Relaxed point defects in NdTbCs2Te4 (P2/m)

Each is one defect in a periodic cell, named by the atoms that it adds and removes. Nearby atoms may have rearranged, and its site needn't be the most stable one. Unless it was free, the lattice is the bulk crystal's, which may come from another functional.

Nd in place of one Te atom (Cs12Nd7Tb6Te23, charge -2, atomic moments summing to 1.5 μB), loosely relaxed in r2SCAN:
48
Lattice="-5.3225 0 -8.9315 0 -13.8169 0 -10.6401 0 8.9299" pbc="T T T"
Nd -5.322 -4.601 -8.826
Cs -6.424 -11.512 -4.575
Cs -6.664 -6.959 -4.431
Cs -2.651 -4.631 -4.368
Cs -6.661 -2.26 -4.423
Cs -2.641 -0.22 -4.166
Cs -2.597 -8.952 -4.146
Te -9.181 -11.521 -1.953
Te -13.277 -9.08 -1.967
Te -13.297 -0.137 -1.953
Te -1.402 -11.524 -1.746
Te -5.292 -9.203 -1.66
Te -9.389 -6.891 -1.738
Te -13.336 -4.609 -1.739
Te -5.267 -4.603 -1.658
Te -9.39 -2.298 -1.748
Te -1.32 -6.897 -1.583
Te -1.318 -2.303 -1.583
Te -5.3 -0.005 -1.647
Tb -11.96 -11.531 -0.572
Tb -12.043 -6.931 -0.06
Tb -12.043 -2.301 -0.062
Nd -8.067 -13.797 -0.005
Tb -3.981 -11.517 0.038
Nd -15.809 -9.377 0.031
Nd -8.058 -9.235 -0.022
Nd -8.022 -4.6 0.003
Nd -15.797 -13.671 0.077
Tb -3.972 -6.929 0.063
Tb -3.974 -2.284 0.071
Te -10.909 -13.674 1.618
Te -10.885 -9.368 1.616
Te -2.677 -13.797 1.74
Te -6.663 -11.515 1.739
Te -2.672 -9.239 1.726
Te -6.664 -6.932 1.732
Te -10.768 -4.615 1.656
Te -6.668 -2.297 1.737
Te -14.546 -6.971 1.792
Te -2.736 -4.616 1.818
Te -14.537 -2.306 1.807
Nd -13.462 -11.472 2.087
Cs -9.389 -11.514 4.43
Cs -5.261 -9.198 4.396
Cs -9.452 -6.887 4.382
Cs -9.486 -2.317 4.383
Cs -5.275 -0.016 4.385
Cs -5.406 -4.61 4.485

Nd in place of one Cs atom (Cs11Nd7Tb6Te24, charge +2), relaxed in r2SCAN:
48
Lattice="-5.3225 0 -8.9315 0 -13.8169 0 -10.6401 0 8.9299" pbc="T T T"
Cs -6.81 -11.469 -4.501
Cs -6.685 -6.909 -4.515
Cs -6.813 -2.346 -4.499
Nd -2.653 -0.007 -3.705
Te -5.163 -0.001 -1.958
Te -1.404 -11.65 -1.942
Te -1.405 -2.177 -1.939
Te -5.272 -9.222 -1.772
Te -9.366 -6.909 -1.795
Te -5.274 -4.592 -1.771
Te -9.406 -11.546 -1.714
Te -13.246 -9.24 -1.689
Te -1.305 -6.898 -1.7
Te -13.25 -4.578 -1.682
Te -9.405 -2.273 -1.713
Te -13.259 -0.003 -1.646
Nd -7.985 -9.196 -0.051
Tb -4.007 -6.905 -0.079
Tb -4.03 -11.469 -0.025
Nd -15.908 -9.208 0.009
Tb -11.914 -6.909 -0.027
Nd -15.903 -4.616 0.028
Nd -7.987 -4.621 -0.048
Tb -4.028 -2.349 -0.02
Tb -11.993 -11.499 0.053
Tb -11.991 -2.318 0.058
Nd -15.877 -0.003 0.121
Nd -8.193 0 0.088
Te -2.746 -13.815 1.615
Te -6.589 -11.548 1.635
Te -2.701 -9.231 1.601
Te -2.702 -4.583 1.617
Te -6.59 -2.267 1.637
Te -10.666 -9.2 1.691
Te -14.594 -6.914 1.673
Te -6.576 -6.908 1.682
Te -10.669 -4.62 1.695
Te -10.826 -13.814 1.922
Te -14.578 -11.559 1.884
Te -14.57 -2.24 1.901
Cs -5.346 -13.815 4.448
Cs -9.161 -11.461 4.428
Cs -5.313 -9.241 4.413
Cs -13.258 -9.091 4.447
Cs -9.254 -6.907 4.444
Cs -13.268 -4.734 4.442
Cs -5.32 -4.578 4.418
Cs -9.171 -2.36 4.433

Nd in place of one Cs atom (Cs11Nd7Tb6Te24, charge +1, atomic moments summing to 0.4 μB), relaxed in r2SCAN:
48
Lattice="-5.3225 0 -8.9315 0 -13.8169 0 -10.6401 0 8.9299" pbc="T T T"
Cs -6.762 -11.491 -4.488
Cs -6.673 -6.909 -4.504
Cs -6.761 -2.323 -4.489
Nd -2.636 -0.006 -3.786
Te -1.392 -11.595 -1.896
Te -1.394 -2.232 -1.891
Te -5.153 -0.003 -1.931
Te -5.279 -9.213 -1.752
Te -9.375 -6.909 -1.791
Te -5.282 -4.604 -1.753
Te -9.404 -11.544 -1.711
Te -13.242 -9.239 -1.697
Te -1.307 -6.899 -1.689
Te -13.243 -4.578 -1.693
Te -9.403 -2.275 -1.712
Te -13.238 -0.001 -1.699
Tb -3.982 -6.906 -0.066
Tb -4.009 -11.479 -0.032
Nd -15.925 -9.272 0.007
Nd -7.99 -9.194 -0.045
Tb -11.947 -6.91 -0.013
Nd -7.99 -4.621 -0.043
Nd -15.918 -4.545 0.02
Tb -4.007 -2.342 -0.029
Tb -12.018 -11.517 0.06
Tb -12.015 -2.301 0.061
Nd -8.155 -0.001 0.063
Te -6.594 -11.54 1.648
Te -2.713 -9.237 1.641
Te -2.711 -4.58 1.648
Te -2.742 0.001 1.621
Te -10.668 -9.205 1.689
Te -14.604 -6.911 1.668
Te -6.585 -6.908 1.695
Te -10.67 -4.616 1.69
Te -6.595 -2.274 1.65
Te -14.547 -11.615 1.886
Te -14.542 -2.193 1.892
Te -10.784 0.001 1.897
Cs -9.196 -11.459 4.432
Cs -5.334 -9.242 4.428
Cs -13.269 -9.121 4.443
Cs -9.277 -6.911 4.447
Cs -13.275 -4.689 4.439
Cs -5.333 -4.576 4.429
Cs -9.208 -2.363 4.434
Cs -5.339 -0.001 4.439
Nd -10.626 -13.815 8.909

Tb in place of one Te atom (Cs12Nd6Tb7Te23, charge +1, atomic moments summing to 1.6 μB), relaxed in r2SCAN:
48
Lattice="-5.3225 0 -8.9315 0 -13.8169 0 -10.6401 0 8.9299" pbc="T T T"
Nd -5.316 -0.001 -8.896
Cs -6.694 -11.524 -4.409
Cs -10.605 -9.216 -4.386
Cs -2.702 -9.224 -4.435
Cs -6.624 -6.912 -4.424
Cs -10.598 -4.601 -4.384
Cs -2.705 -4.595 -4.439
Cs -6.691 -2.296 -4.411
Cs -10.602 -0.003 -4.4
Te -13.413 -8.993 -1.867
Te -13.405 -4.828 -1.858
Te -4.968 -0.004 -1.869
Te -1.323 -11.517 -1.733
Te -5.303 -9.233 -1.665
Te -9.344 -6.913 -1.684
Te -1.481 -6.906 -1.724
Te -5.301 -4.589 -1.668
Te -1.322 -2.305 -1.735
Te -9.439 -11.669 -1.456
Te -9.436 -2.149 -1.45
Te -13.102 -0.002 -1.489
Tb -12.274 -11.092 -0.127
Tb -12.269 -2.724 -0.125
Nd -7.41 -0.005 -0.069
Tb -3.896 -11.483 0.014
Nd -0.095 -9.154 0.015
Tb -11.993 -6.911 0.004
Tb -4.051 -6.911 0.032
Nd -0.089 -4.663 0.019
Tb -3.893 -2.338 0.013
Nd -7.987 -9.227 0.056
Nd -7.984 -4.598 0.054
Tb -10.621 -13.813 0.675
Te -10.745 -9.213 1.726
Te -14.595 -6.912 1.74
Te -10.748 -4.614 1.714
Te -2.681 -0.003 1.731
Te -14.649 -11.464 1.757
Te -6.503 -11.484 1.788
Te -2.727 -9.189 1.752
Te -6.641 -6.91 1.793
Te -2.724 -4.629 1.752
Te -14.644 -2.351 1.76
Te -6.5 -2.341 1.788
Cs -13.096 -13.814 4.329
Cs -9.498 -6.897 4.346
Cs -9.251 -11.532 4.486
Cs -9.258 -2.302 4.479

Tb in place of one Te atom (Cs12Nd6Tb7Te23, charge +3, atomic moments summing to 1.2 μB), relaxed in r2SCAN:
48
Lattice="-5.3225 0 -8.9315 0 -13.8169 0 -10.6401 0 8.9299" pbc="T T T"
Cs -6.582 -11.534 -4.415
Cs -10.56 -9.215 -4.397
Cs -2.684 -9.214 -4.424
Cs -6.61 -6.91 -4.383
Cs -10.558 -4.597 -4.389
Cs -2.688 -4.609 -4.424
Cs -6.584 -2.284 -4.411
Cs -10.506 -0.005 -4.436
Cs -2.564 -0.005 -4.263
Te -13.487 -8.924 -1.952
Te -13.488 -4.898 -1.946
Te -13.293 -0.045 -1.906
Te -1.333 -11.484 -1.685
Te -9.328 -6.912 -1.679
Te -1.411 -6.91 -1.668
Te -1.34 -2.346 -1.685
Te -5.167 -0.001 -1.672
Te -5.253 -9.236 -1.639
Te -5.259 -4.584 -1.638
Te -9.502 -11.734 -1.364
Te -9.508 -2.079 -1.354
Tb -12.123 -3.038 -0.258
Tb -12.089 -10.748 -0.244
Nd -0.069 -9.159 0.048
Tb -11.998 -6.904 -0.039
Tb -3.908 -11.488 0.079
Nd -7.906 -9.191 0.063
Tb -4.003 -6.909 0.069
Nd -0.073 -4.661 0.058
Nd -7.92 -4.624 0.063
Tb -3.914 -2.332 0.079
Nd -7.619 -0.001 0.17
Tb -11.63 -13.806 0.466
Te -14.216 -11.686 1.646
Te -10.695 -9.082 1.716
Te -10.718 -4.719 1.699
Te -14.246 -2.147 1.664
Te -6.517 -11.453 1.849
Te -2.671 -9.21 1.792
Te -14.565 -6.916 1.752
Te -6.6 -6.906 1.812
Te -2.676 -4.608 1.795
Te -2.599 -0.002 1.751
Te -6.522 -2.365 1.851
Cs -9.488 -6.896 4.319
Cs -9.391 -2.332 4.343
Cs -9.372 -11.514 4.356
Nd -10.643 -0.008 8.883

Tb in place of one Te atom (Cs12Nd6Tb7Te23, charge +5), loosely relaxed in r2SCAN:
48
Lattice="-5.3225 0 -8.9315 0 -13.8169 0 -10.6401 0 8.9299" pbc="T T T"
Cs -6.562 -11.498 -4.462
Cs -6.568 -2.33 -4.46
Cs -10.502 -0.009 -4.486
Cs -10.582 -9.196 -4.361
Cs -2.732 -9.209 -4.411
Cs -6.618 -6.912 -4.36
Cs -10.581 -4.632 -4.364
Cs -2.738 -4.612 -4.408
Te -13.489 -8.852 -1.902
Te -13.48 -4.948 -1.892
Te -4.922 -0.005 -1.804
Te -1.305 -11.489 -1.698
Te -1.466 -6.909 -1.681
Te -1.303 -2.332 -1.699
Te -13.154 0 -1.657
Te -5.302 -9.247 -1.619
Te -9.349 -6.909 -1.608
Te -5.306 -4.58 -1.619
Te -9.464 -11.697 -1.373
Te -9.473 -2.111 -1.337
Tb -12.389 -10.868 -0.273
Tb -12.375 -2.942 -0.25
Nd -7.247 -0.003 -0.055
Tb -10.839 -13.794 0.016
Nd -0.088 0 0.049
Tb -3.851 -11.427 0.061
Nd -7.905 -9.139 0.118
Nd -0.141 -9.117 0.09
Tb -11.99 -6.908 0.078
Tb -4.031 -6.911 0.053
Nd -7.902 -4.689 0.126
Nd -0.136 -4.699 0.091
Tb -3.849 -2.399 0.061
Te -14.46 -11.551 1.698
Te -10.78 -9.302 1.664
Te -10.78 -4.533 1.675
Te -14.467 -2.266 1.703
Te -2.656 -0.004 1.743
Te -6.549 -11.517 1.808
Te -2.733 -9.18 1.81
Te -14.583 -6.912 1.779
Te -2.73 -4.644 1.811
Te -6.542 -2.306 1.806
Te -6.629 -6.917 1.877
Cs -9.637 -6.91 4.271
Cs -9.287 -11.381 4.497
Cs -9.285 -2.434 4.495
Cs -13.118 -0.003 4.454

Tb in place of one Te atom (Cs12Nd6Tb7Te23, charge -1), loosely relaxed in r2SCAN:
48
Lattice="-5.3225 0 -8.9315 0 -13.8169 0 -10.6401 0 8.9299" pbc="T T T"
Cs -10.603 -13.807 -4.423
Cs -6.723 -11.521 -4.396
Cs -10.595 -9.19 -4.378
Cs -2.714 -9.237 -4.422
Cs -6.645 -6.92 -4.433
Cs -10.566 -4.603 -4.384
Cs -2.725 -4.6 -4.432
Cs -6.706 -2.303 -4.388
Te -5.004 -0.006 -1.884
Te -13.375 -9.043 -1.814
Te -13.346 -4.781 -1.81
Te -1.315 -2.298 -1.751
Te -1.326 -11.536 -1.745
Te -5.301 -9.229 -1.665
Te -1.47 -6.907 -1.746
Te -5.308 -4.607 -1.668
Te -9.336 -6.905 -1.646
Te -13.061 -13.808 -1.463
Te -9.418 -11.603 -1.537
Te -9.415 -2.189 -1.533
Tb -12.248 -2.644 -0.054
Nd -7.454 -13.815 -0.044
Tb -3.959 -11.542 0.019
Tb -12.27 -11.154 -0.014
Nd -0.101 -9.19 0.021
Tb -11.998 -6.919 0.022
Tb -4.031 -6.915 0.042
Nd -0.089 -4.649 0.018
Tb -3.939 -2.299 0.01
Nd -15.939 -0.004 0.021
Nd -7.978 -9.241 0.073
Nd -7.976 -4.572 0.078
Tb -10.36 -13.789 0.517
Te -2.737 -9.199 1.744
Te -10.743 -4.606 1.747
Te -2.668 -0.013 1.737
Te -14.703 -11.466 1.808
Te -6.478 -11.454 1.829
Te -10.724 -9.221 1.776
Te -14.599 -6.926 1.751
Te -6.625 -6.902 1.821
Te -2.715 -4.635 1.753
Te -14.692 -2.361 1.79
Te -6.469 -2.356 1.818
Cs -13.063 -0.011 4.301
Cs -9.457 -6.885 4.385
Cs -9.22 -11.536 4.522
Cs -9.224 -2.313 4.495

Tb in place of one Te atom (Cs12Nd6Tb7Te23, charge -3), relaxed in r2SCAN:
48
Lattice="-5.3225 0 -8.9315 0 -13.8169 0 -10.6401 0 8.9299" pbc="T T T"
Cs -6.693 -11.524 -4.463
Cs -6.604 -6.96 -4.479
Cs -6.595 -2.253 -4.487
Cs -2.6 -9.054 -4.362
Te -13.223 -9.144 -1.859
Te -13.218 -0.079 -1.876
Te -9.36 -11.524 -1.784
Te -1.438 -11.51 -1.836
Te -9.348 -6.909 -1.753
Te -9.34 -2.313 -1.757
Te -5.284 -9.217 -1.682
Te -1.327 -6.949 -1.674
Te -13.253 -4.61 -1.734
Te -5.244 -4.604 -1.694
Te -1.315 -2.253 -1.66
Te -5.278 -0.005 -1.691
Tb -12.124 -11.533 -0.134
Nd -8.043 -13.799 0.004
Tb -3.912 -11.52 0.006
Nd -8.053 -9.245 0.006
Tb -12.016 -6.962 -0.017
Tb -3.926 -6.955 0.016
Nd -15.927 -4.605 0.032
Nd -7.967 -4.608 -0.009
Tb -12.015 -2.25 -0.026
Tb -3.917 -2.253 0.018
Nd -15.804 -13.561 0.056
Nd -15.826 -9.441 0.054
Te -10.738 -13.801 1.703
Te -2.704 -13.807 1.746
Te -6.619 -11.52 1.73
Te -10.746 -9.242 1.708
Te -2.711 -9.226 1.748
Te -6.614 -6.92 1.725
Te -10.696 -4.606 1.667
Te -6.61 -2.307 1.727
Te -14.545 -6.905 1.771
Te -2.701 -4.606 1.757
Te -14.54 -2.289 1.752
Tb -14.498 -11.519 1.944
Cs -5.293 -9.224 4.436
Cs -9.37 -6.906 4.447
Cs -9.376 -2.321 4.444
Cs -5.282 -0.001 4.426
Cs -9.366 -11.515 4.462
Cs -13.248 -4.597 4.51
Cs -5.336 -4.613 4.465
Cs -13.23 -0.158 4.569

Tb in place of one Te atom (Cs12Nd6Tb7Te23, charge +2, atomic moments summing to 0.3 μB), relaxed in r2SCAN:
48
Lattice="-5.3225 0 -8.9315 0 -13.8169 0 -10.6401 0 8.9299" pbc="T T T"
Nd -5.359 -9.186 -8.894
Nd -5.368 -4.644 -8.888
Cs -6.568 -11.528 -4.442
Cs -10.586 -9.231 -4.384
Cs -2.674 -9.204 -4.427
Cs -6.614 -6.912 -4.391
Cs -10.579 -4.579 -4.379
Cs -2.674 -4.626 -4.428
Cs -6.579 -2.292 -4.434
Cs -10.555 -0.005 -4.414
Te -13.439 -0.039 -2.025
Te -13.462 -8.99 -1.907
Te -13.45 -4.833 -1.893
Te -1.364 -11.471 -1.702
Te -5.253 -9.231 -1.651
Te -9.328 -6.916 -1.684
Te -1.415 -6.912 -1.669
Te -5.257 -4.593 -1.653
Te -1.365 -2.359 -1.701
Te -5.179 -0.001 -1.661
Te -9.494 -11.699 -1.41
Te -9.514 -2.102 -1.385
Tb -11.989 -10.703 -0.079
Tb -12.034 -3.079 -0.075
Tb -12.005 -6.922 -0.038
Nd -7.668 -13.816 0.116
Tb -3.904 -11.475 0.075
Nd -7.907 -9.193 0.068
Tb -3.988 -6.911 0.064
Nd -7.92 -4.62 0.06
Tb -3.908 -2.347 0.072
Tb -11.746 -13.797 0.311
Te -14.29 -11.664 1.629
Te -14.327 -2.165 1.653
Te -2.626 -0.004 1.742
Te -6.521 -11.474 1.821
Te -2.67 -9.206 1.794
Te -10.604 -8.993 1.82
Te -14.573 -6.915 1.751
Te -6.579 -6.904 1.804
Te -10.623 -4.81 1.786
Te -2.674 -4.614 1.794
Te -6.523 -2.342 1.821
Cs -9.395 -2.375 4.348
Cs -9.387 -11.466 4.359
Cs -9.398 -6.892 4.431
Cs -13.169 -0.004 4.558
Nd -10.654 -0.005 8.854

Tb in place of one Te atom (Cs12Nd6Tb7Te23, charge +4, atomic moments summing to 0.8 μB), loosely relaxed in r2SCAN:
48
Lattice="-5.3225 0 -8.9315 0 -13.8169 0 -10.6401 0 8.9299" pbc="T T T"
Cs -6.536 -11.52 -4.455
Cs -10.563 -9.207 -4.379
Cs -2.711 -9.201 -4.423
Cs -6.606 -6.912 -4.369
Cs -10.56 -4.613 -4.379
Cs -2.711 -4.618 -4.427
Cs -6.542 -2.3 -4.449
Cs -10.499 -0.005 -4.413
Te -13.476 -8.905 -1.932
Te -13.471 -4.917 -1.927
Te -1.336 -11.439 -1.68
Te -9.335 -6.914 -1.666
Te -1.425 -6.909 -1.67
Te -1.337 -2.386 -1.681
Te -5.074 -0.003 -1.712
Te -5.268 -9.239 -1.629
Te -5.268 -4.586 -1.63
Te -9.573 -11.82 -1.219
Te -9.57 -1.995 -1.214
Tb -12.084 -10.667 -0.182
Tb -12.097 -3.133 -0.191
Nd -0.063 -0.004 -0.085
Tb -11.996 -6.908 -0.013
Tb -3.879 -11.45 0.091
Nd -7.91 -9.179 0.081
Nd -0.068 -9.127 0.051
Tb -4.007 -6.911 0.071
Nd -0.067 -4.689 0.058
Nd -7.913 -4.641 0.078
Tb -3.881 -2.373 0.09
Nd -7.464 0 0.07
Tb -11.886 -13.81 0.179
Te -14.17 -11.756 1.615
Te -14.181 -2.07 1.622
Te -2.609 -0.004 1.744
Te -6.52 -11.48 1.835
Te -2.664 -9.193 1.805
Te -10.682 -9.041 1.766
Te -14.565 -6.911 1.774
Te -6.603 -6.908 1.822
Te -10.69 -4.766 1.751
Te -2.665 -4.627 1.806
Te -6.52 -2.337 1.834
Cs -9.364 -11.31 4.392
Cs -9.474 -6.901 4.356
Cs -9.37 -2.525 4.385
Cs -13.138 -0.003 4.627
Te -8.162 -0.022 6.807

Tb in place of one Te atom (Cs12Nd6Tb7Te23, charge -2, atomic moments summing to 1.7 μB), relaxed in r2SCAN:
48
Lattice="-5.3225 0 -8.9315 0 -13.8169 0 -10.6401 0 8.9299" pbc="T T T"
Nd -5.323 -4.595 -8.814
Cs -6.4 -11.508 -4.565
Cs -6.66 -6.962 -4.422
Cs -2.658 -4.629 -4.383
Cs -6.663 -2.257 -4.42
Cs -2.605 -8.965 -4.171
Cs -2.641 -0.212 -4.171
Te -9.112 -11.518 -1.987
Te -13.285 -9.062 -1.964
Te -13.3 -0.151 -1.959
Te -1.404 -11.517 -1.733
Te -9.402 -6.904 -1.719
Te -13.348 -4.604 -1.728
Te -5.279 -4.604 -1.654
Te -9.4 -2.299 -1.728
Te -5.301 -9.197 -1.644
Te -1.33 -6.891 -1.588
Te -1.32 -2.308 -1.593
Te -5.288 -0.011 -1.632
Tb -11.91 -11.532 -0.666
Tb -12.053 -6.93 -0.051
Tb -12.063 -2.296 -0.056
Nd -8.06 -13.786 -0.003
Tb -3.981 -11.511 0.042
Nd -15.828 -9.349 0.026
Nd -8.074 -9.252 -0.004
Nd -8.024 -4.603 0.012
Nd -15.812 -13.673 0.07
Tb -3.981 -6.928 0.07
Tb -3.973 -2.287 0.076
Te -10.896 -13.653 1.598
Te -10.932 -9.403 1.608
Te -2.671 -13.799 1.736
Te -2.666 -9.229 1.721
Te -6.669 -6.927 1.749
Te -10.775 -4.61 1.662
Te -6.667 -11.513 1.754
Te -14.558 -6.969 1.805
Te -2.739 -4.608 1.823
Te -14.545 -2.272 1.827
Te -6.665 -2.295 1.754
Tb -13.376 -11.563 1.973
Cs -9.38 -11.506 4.447
Cs -5.266 -9.193 4.404
Cs -9.476 -6.894 4.38
Cs -9.491 -2.315 4.378
Cs -5.288 -0.02 4.402
Cs -5.417 -4.613 4.498

Tb in place of one Cs atom (Cs11Nd6Tb7Te24, charge +2), relaxed in r2SCAN:
48
Lattice="-5.3225 0 -8.9315 0 -13.8169 0 -10.6401 0 8.9299" pbc="T T T"
Cs -6.728 -11.491 -4.524
Cs -6.662 -6.911 -4.505
Cs -6.734 -2.323 -4.52
Tb -2.633 -0.002 -3.327
Te -1.396 -11.63 -1.874
Te -1.401 -2.188 -1.871
Te -5.152 -0.001 -1.893
Te -5.263 -9.232 -1.767
Te -9.362 -6.908 -1.795
Te -1.335 -6.903 -1.755
Te -5.262 -4.581 -1.768
Te -9.391 -11.54 -1.734
Te -13.254 -9.232 -1.733
Te -13.258 -4.586 -1.727
Te -9.392 -2.277 -1.732
Te -13.283 -0.002 -1.683
Nd -7.986 -9.198 -0.052
Tb -4.007 -6.905 -0.083
Nd -7.985 -4.617 -0.051
Tb -11.997 -11.491 0.004
Tb -4.04 -11.45 0.032
Nd -15.894 -9.161 -0.003
Tb -11.922 -6.91 -0.049
Nd -15.894 -4.664 0.008
Tb -4.04 -2.366 0.037
Tb -11.998 -2.326 0.006
Nd -15.849 -0.004 0.148
Nd -8.233 0.001 0.095
Te -2.733 -13.815 1.631
Te -6.609 -11.554 1.648
Te -2.681 -9.215 1.613
Te -2.684 -4.6 1.625
Te -10.679 -9.199 1.672
Te -14.566 -6.911 1.704
Te -6.577 -6.908 1.673
Te -10.68 -4.619 1.671
Te -6.612 -2.26 1.653
Te -14.583 -11.506 1.798
Te -14.579 -2.303 1.805
Te -10.836 0.001 1.858
Cs -9.228 -11.49 4.408
Cs -13.274 -9.16 4.423
Cs -5.317 -9.232 4.41
Cs -9.264 -6.907 4.419
Cs -13.277 -4.672 4.42
Cs -5.323 -4.584 4.414
Cs -9.236 -2.329 4.412
Cs -5.348 0.001 4.449

Tb in place of one Cs atom (Cs11Nd6Tb7Te24, charge +1, atomic moments summing to 0.5 μB), relaxed in r2SCAN:
48
Lattice="-5.3225 0 -8.9315 0 -13.8169 0 -10.6401 0 8.9299" pbc="T T T"
Cs -6.678 -11.514 -4.537
Cs -6.642 -6.91 -4.501
Cs -6.679 -2.302 -4.539
Tb -2.604 -13.811 -3.245
Te -1.419 -2.287 -1.851
Te -1.412 -11.532 -1.848
Te -5.266 -9.224 -1.759
Te -9.364 -6.909 -1.796
Te -5.265 -4.59 -1.761
Te -5.166 0 -1.845
Te -9.382 -11.534 -1.748
Te -13.25 -9.236 -1.734
Te -1.335 -6.908 -1.736
Te -13.252 -4.585 -1.734
Te -9.383 -2.284 -1.747
Te -13.271 -0.003 -1.725
Nd -7.989 -9.199 -0.052
Tb -3.981 -6.906 -0.08
Nd -7.986 -4.617 -0.054
Nd -15.943 -13.812 0.007
Tb -12.015 -11.516 0.01
Tb -4.027 -11.439 0.043
Nd -15.9 -9.216 0.006
Tb -11.946 -6.911 -0.042
Nd -15.901 -4.601 0.006
Tb -4.025 -2.375 0.043
Tb -12.016 -2.306 0.011
Nd -8.186 0 0.051
Te -2.751 -13.815 1.644
Te -6.615 -11.544 1.661
Te -10.679 -9.203 1.665
Te -2.685 -9.21 1.653
Te -14.569 -6.911 1.694
Te -6.581 -6.908 1.674
Te -10.676 -4.617 1.664
Te -2.686 -4.604 1.655
Te -6.617 -2.272 1.662
Te -14.553 -11.582 1.809
Te -14.552 -2.242 1.806
Te -10.787 -0.002 1.811
Cs -5.344 -13.815 4.44
Cs -9.272 -11.492 4.412
Cs -13.284 -9.174 4.415
Cs -5.324 -9.229 4.414
Cs -9.291 -6.908 4.431
Cs -13.284 -4.644 4.41
Cs -5.329 -4.588 4.416
Cs -9.273 -2.328 4.413
